Relaxed structures: GaAs0.125Sb0.875/In0.9375Ga0.0625As on InAs(001)

Each layer is strained to the substrate's lattice, and an alloy is one quasirandom cell.

A superlattice of the two layers (As28Ga25In23Sb20), relaxed in r2SCAN:
96
Lattice="8.6069 0 0 0 8.6069 0 0 0 36.1638" pbc="T T T"
Ga 4.29 4.3 0.735
Ga 4.205 0.006 0.815
Ga 0.017 4.271 0.779
Ga 0.102 0.033 0.859
As 2.176 0.024 2.278
Sb 6.436 0.021 2.265
Sb 2.175 4.288 2.285
Sb 6.435 4.274 2.264
Ga 6.452 6.454 3.734
Ga 2.165 6.557 3.671
Ga 2.242 2.061 3.756
Ga 6.352 2.141 3.83
Sb 0.008 2.132 5.232
As 4.285 2.13 5.233
Sb 0.016 6.473 5.222
Sb 4.294 6.467 5.231
Ga 4.304 0.094 6.679
Ga 4.292 4.2 6.66
Ga 0.011 4.301 6.732
Ga 8.606 0 6.763
Sb 2.169 0.013 8.243
Sb 6.437 0.018 8.245
Sb 2.167 4.284 8.237
Sb 6.441 4.285 8.246
Ga 6.46 2.134 9.804
Ga 2.153 2.151 9.775
Ga 2.169 6.449 9.753
Ga 6.436 6.472 9.775
Sb 0.021 2.135 11.314
Sb 4.288 2.137 11.311
Sb 0.016 6.471 11.307
Sb 4.287 6.471 11.309
Ga 0.002 4.292 12.817
Ga 4.303 4.305 12.798
Ga 0.1 0.013 12.896
Ga 4.208 0 12.872
As 2.172 0.018 14.321
Sb 6.44 0.01 14.324
Sb 2.167 4.297 14.323
Sb 6.44 4.286 14.334
Ga 2.156 6.56 15.728
Ga 2.238 2.062 15.8
Ga 6.461 6.459 15.823
Ga 6.348 2.138 15.889
Sb 0.013 2.128 17.267
As 4.272 2.126 17.263
Sb 0.031 6.481 17.292
Sb 4.281 6.476 17.28
In 4.269 4.206 18.906
In 4.296 0.093 18.953
In 0.034 4.288 19.005
In 0.003 0.018 19.055
As 6.429 4.28 20.449
As 2.177 0.036 20.534
As 6.425 0.027 20.51
As 2.179 4.267 20.525
In 6.451 2.169 22.039
In 6.428 6.442 21.98
In 2.177 6.454 22.005
In 2.155 2.153 22.107
As 4.31 6.452 23.541
As 8.598 6.452 23.489
As 4.332 2.157 23.603
As 8.578 2.157 23.592
In 4.329 4.331 25.095
In 8.581 4.341 25.074
In 4.331 8.582 25.088
In 8.579 8.571 25.068
As 2.146 4.309 26.561
As 2.147 8.604 26.56
As 6.46 4.409 26.653
As 6.46 8.503 26.652
In 2.15 2.155 28.074
In 6.457 2.153 28.068
In 2.151 6.454 28.077
Ga 6.456 6.455 28.071
As 4.41 6.451 29.49
As 8.501 6.451 29.49
As 4.309 2.157 29.586
As 8.602 2.157 29.584
In 8.582 8.581 31.05
In 4.343 4.333 31.077
In 8.568 4.33 31.071
In 4.329 8.579 31.057
As 2.148 4.333 32.546
As 2.148 8.578 32.541
As 6.46 8.598 32.603
As 6.46 4.314 32.658
In 2.153 2.152 34.032
In 6.457 2.124 34.139
In 2.138 6.456 34.101
In 6.469 6.484 34.168
As 0.041 2.132 35.626
As 4.266 2.134 35.619
As 4.275 6.476 35.645
As 0.029 6.474 35.701
